Relaxed structures from a DFT study of gaseous Nb(NtBu)F3; name: (tert-butylimido)trifluoroniobium

They can include metastable forms and fragments. An ion may have rearranged or come apart. Learned potentials proposed many of the starting structures.

The neutral form of Nb(NtBu)F3 (4 C, 3 F, 9 H, 1 N and 1 Nb atoms, singlet), relaxed in ωB97X-D3(BJ):
18
pbc="F F F"
Nb 0.392 -2.574 0.598
C 1.172 1.267 0.319
C -0.075 0.482 -0.108
C -1.314 0.974 0.651
C -0.29 0.586 -1.623
N 0.135 -0.915 0.223
H 1.048 2.337 0.088
H 1.344 1.16 1.401
H 2.062 0.897 -0.212
H -2.199 0.385 0.369
H -1.509 2.033 0.418
H -1.165 0.878 1.737
H 0.586 0.198 -2.165
H -1.173 0.005 -1.929
H -0.445 1.636 -1.916
F 0.771 -3.455 -1.018
F -1.186 -3.227 1.382
F 1.846 -2.666 1.786

The cation of Nb(NtBu)F3 (4 C, 3 F, 9 H, 1 N and 1 Nb atoms, charge +1, doublet), relaxed in ωB97X-D3(BJ):
18
pbc="F F F"
Nb 0.567 -2.647 -0.215
C 1.188 0.988 0.544
C -0.229 0.463 0.006
C -1.303 0.741 1.065
C -0.516 1.103 -1.359
N 0.044 -0.897 -0.108
H 1.038 2.071 0.668
H 1.435 0.533 1.512
H 1.98 0.805 -0.193
H -2.273 0.347 0.726
H -1.401 1.827 1.207
H -1.044 0.28 2.029
H 0.283 0.884 -2.081
H -1.472 0.727 -1.754
H -0.597 2.193 -1.239
F 1.649 -2.796 -1.677
F -0.939 -3.648 -0.389
F 1.589 -2.974 1.256

The anion of Nb(NtBu)F3 (4 C, 3 F, 9 H, 1 N and 1 Nb atoms, charge -1, doublet), relaxed in ωB97X-D3(BJ):
18
pbc="F F F"
Nb 0.414 -2.577 0.552
C 1.163 1.393 0.278
C -0.072 0.52 -0.01
C -1.297 1.112 0.71
C -0.335 0.488 -1.526
N 0.166 -0.808 0.477
H 1.02 2.433 -0.071
H 1.367 1.406 1.36
H 2.047 0.968 -0.225
H -2.182 0.482 0.521
H -1.513 2.142 0.372
H -1.121 1.124 1.797
H 0.532 0.051 -2.048
H -1.21 -0.146 -1.741
H -0.521 1.499 -1.932
F 0.436 -4.015 -0.81
F -1.208 -3.273 1.371
F 2.312 -2.797 0.925
